Relaxed structures: F-43m GaN(110) on Fd-3m ZnAl2O4(110)

3 cells of GaN(110) on 1 of ZnAl2O4(110), with [1-1-2] along [1-10]; the film is strained by +3.5% and +3.5% in the plane and −1.5% along its normal. The learned potential PET-MAD placed the film on the substrate, for up to three pairs of terminations. DFT then relaxed up to 6 Å on each side of the interface, with the rest of the substrate held and the rest of the film rigid, and the same atoms of each slab alone.

The interface (28 Al, 36 Ga, 36 N, 56 O and 14 Zn atoms), relaxed in r2SCAN+rVV10:
170
Lattice="5.7 0 0 0 8.0611 0 0 0 51.84" pbc="T T F"
O 2.866 4.608 6.541
O 2.851 1.198 7.025
Al 2.853 3.015 7.072
Zn 2.852 5.989 7.85
O 1.526 2.832 8.299
O 4.173 2.827 8.306
O 1.37 7.19 8.296
O 4.332 7.191 8.299
Al 1.566 0.882 8.366
Al 4.135 0.881 8.371
Zn 5.697 3.913 8.431
O 0.002 0.923 9.357
Al 0.001 7.003 9.499
O 2.848 1.16 9.647
Al 2.848 3.041 9.766
O 2.85 4.896 9.803
O 0 5.151 9.805
Zn 0 1.968 11.07
O 1.558 3.135 11.111
O 4.139 3.135 11.112
Al 1.438 5.068 11.078
Al 4.261 5.068 11.078
O 1.243 6.94 11.083
O 4.456 6.94 11.083
Zn 2.85 7.971 11.149
O 2.85 4.924 12.348
O 0 5.153 12.348
Al 2.85 3.023 12.51
Al 0 7.053 12.51
O 0 0.893 12.672
O 2.85 1.122 12.672
Al 1.425 1.008 13.935
Al 4.275 1.008 13.935
O 1.587 2.908 13.935
O 4.113 2.908 13.935
Zn 0 4.03 13.935
Zn 2.85 6.046 13.935
O 1.263 7.168 13.935
O 4.437 7.168 13.935
O 0 0.893 15.198
O 2.85 1.122 15.198
Al 2.85 3.023 15.36
Al 0 7.053 15.36
O 2.85 4.924 15.522
O 0 5.153 15.522
Zn 2.85 0 16.785
Zn 0 2.015 16.785
O 1.587 3.137 16.785
O 4.113 3.137 16.785
Al 1.425 5.038 16.785
Al 4.275 5.038 16.785
O 1.263 6.939 16.785
O 4.437 6.939 16.785
O 2.85 4.924 18.048
O 0 5.153 18.048
Al 2.85 3.023 18.21
Al 0 7.053 18.21
O 0 0.893 18.372
O 2.85 1.122 18.372
Al 1.425 1.008 19.635
Al 4.275 1.008 19.635
O 1.587 2.908 19.635
O 4.113 2.908 19.635
Zn 0 4.03 19.635
Zn 2.85 6.046 19.635
O 1.263 7.168 19.635
O 4.437 7.168 19.635
O 0 0.893 20.898
O 2.85 1.122 20.898
Al 2.85 3.023 21.06
Al 0 7.053 21.06
O 2.85 4.924 21.222
O 0 5.153 21.222
Zn 2.852 8.011 22.437
Zn 0.001 2.008 22.515
O 4.112 3.122 22.487
O 1.571 3.15 22.496
Al 1.426 5.048 22.494
Al 4.278 5.03 22.473
O 1.246 6.941 22.476
O 4.447 6.94 22.451
O 2.885 4.938 23.733
O 5.678 5.1 23.75
Al 2.826 3.082 23.907
O 2.803 1.212 23.973
Al 5.656 6.959 23.96
O 0.053 0.972 24.23
O 4.326 7.247 25.116
Al 1.543 0.671 25.16
Al 4.164 0.922 25.24
O 1.286 7.011 25.191
O 4.256 2.765 25.383
Zn 2.897 6.037 25.411
O 1.739 3.32 25.503
Zn 5.697 4.224 25.491
O 2.7 0.888 26.435
Al 3.149 3.427 26.628
O 4.076 4.983 26.686
N 4.799 0.006 28.125
N 0.965 5.359 28.122
Ga 4.888 6.13 28.102
Ga 3.058 0.774 28.256
N 2.832 2.772 28.312
Ga 1.095 3.563 28.543
Ga 0.058 0.662 29.637
Ga 1.979 6.112 29.625
N 1.941 0.036 29.668
N 3.848 5.437 29.688
N 5.684 2.676 29.763
Ga 3.871 3.48 29.782
N 4.794 0.04 31.269
Ga 2.916 0.714 31.267
N 2.88 2.723 31.305
Ga 1.014 3.415 31.345
N 0.999 5.412 31.251
Ga 4.814 6.112 31.254
N 1.938 0.035 32.826
Ga 0.057 0.712 32.825
N 3.844 5.412 32.827
Ga 1.962 6.096 32.82
N 0.026 2.716 32.853
Ga 3.858 3.417 32.852
N 4.788 0.035 34.395
Ga 2.91 0.722 34.395
N 2.889 2.723 34.395
Ga 1.01 3.409 34.395
N 0.989 5.41 34.395
Ga 4.81 6.096 34.395
N 1.938 0.035 35.961
Ga 0.06 0.722 35.961
N 0.038 2.723 35.961
Ga 3.86 3.409 35.961
N 3.838 5.41 35.961
Ga 1.96 6.096 35.961
N 4.788 0.035 37.527
Ga 2.91 0.722 37.527
N 2.889 2.723 37.527
Ga 1.01 3.409 37.527
N 0.989 5.41 37.527
Ga 4.81 6.096 37.527
N 1.938 0.035 39.093
Ga 0.06 0.722 39.093
N 0.038 2.723 39.093
Ga 3.86 3.409 39.093
N 3.838 5.41 39.093
Ga 1.96 6.096 39.093
N 4.788 0.035 40.659
Ga 2.91 0.722 40.659
N 2.889 2.723 40.659
Ga 1.01 3.409 40.659
N 0.989 5.41 40.659
Ga 4.81 6.096 40.659
N 1.946 0.042 42.221
Ga 0.068 0.728 42.195
N 0.046 2.729 42.221
Ga 3.869 3.415 42.195
N 3.846 5.416 42.221
Ga 1.968 6.102 42.195
N 4.777 0.028 43.798
Ga 2.927 0.735 43.835
N 2.877 2.715 43.798
Ga 1.027 3.422 43.835
N 0.977 5.402 43.798
Ga 4.827 6.109 43.835
Ga 0.25 0.862 45.098
Ga 4.05 3.549 45.098
Ga 2.15 6.236 45.098
N 1.893 0.008 45.305
N 5.693 2.695 45.305
N 3.793 5.383 45.305

The strained slab of F-43m GaN(110) alone (36 Ga and 36 N atoms), relaxed in r2SCAN+rVV10:
72
Lattice="5.7 0 0 0 8.0611 0 0 0 30.24" pbc="T T F"
N 4.745 0.001 6.558
N 2.845 2.688 6.558
N 0.945 5.375 6.558
Ga 3.097 0.851 6.762
Ga 1.197 3.538 6.762
Ga 4.997 6.225 6.762
Ga 0.072 0.728 8.035
Ga 3.872 3.415 8.035
Ga 1.972 6.102 8.035
N 1.921 0.02 8.068
N 0.021 2.707 8.068
N 3.821 5.394 8.068
N 4.79 0.036 9.649
N 2.89 2.723 9.649
N 0.99 5.41 9.649
Ga 2.912 0.722 9.668
Ga 1.012 3.409 9.668
Ga 4.811 6.096 9.668
N 1.932 0.031 11.21
Ga 0.054 0.718 11.204
N 0.032 2.718 11.21
Ga 3.854 3.405 11.204
N 3.832 5.405 11.21
Ga 1.954 6.092 11.204
N 4.785 0.034 12.769
Ga 2.906 0.721 12.77
N 2.885 2.721 12.769
Ga 1.006 3.408 12.77
N 0.985 5.408 12.769
Ga 4.806 6.095 12.77
N 1.935 0.034 14.335
Ga 0.056 0.721 14.335
N 0.035 2.721 14.335
Ga 3.856 3.408 14.335
N 3.835 5.408 14.335
Ga 1.956 6.095 14.335
N 4.785 0.034 15.901
Ga 2.906 0.721 15.901
N 2.885 2.721 15.901
Ga 1.006 3.408 15.901
N 0.985 5.408 15.901
Ga 4.806 6.095 15.901
N 1.935 0.034 17.467
Ga 0.056 0.721 17.467
N 0.035 2.721 17.467
Ga 3.856 3.408 17.467
N 3.835 5.408 17.467
Ga 1.956 6.095 17.467
N 4.785 0.034 19.033
Ga 2.906 0.721 19.033
N 2.885 2.721 19.033
Ga 1.006 3.408 19.033
N 0.985 5.408 19.033
Ga 4.806 6.095 19.033
N 1.943 0.041 20.595
Ga 0.065 0.727 20.569
N 0.043 2.728 20.595
Ga 3.865 3.414 20.569
N 3.843 5.415 20.595
Ga 1.965 6.101 20.569
N 4.773 0.027 22.173
Ga 2.923 0.734 22.209
N 2.873 2.714 22.173
Ga 1.023 3.421 22.209
N 0.973 5.401 22.173
Ga 4.823 6.108 22.209
Ga 0.247 0.86 23.473
Ga 4.047 3.547 23.473
Ga 2.147 6.234 23.473
N 1.89 0.007 23.679
N 5.69 2.694 23.679
N 3.79 5.381 23.679
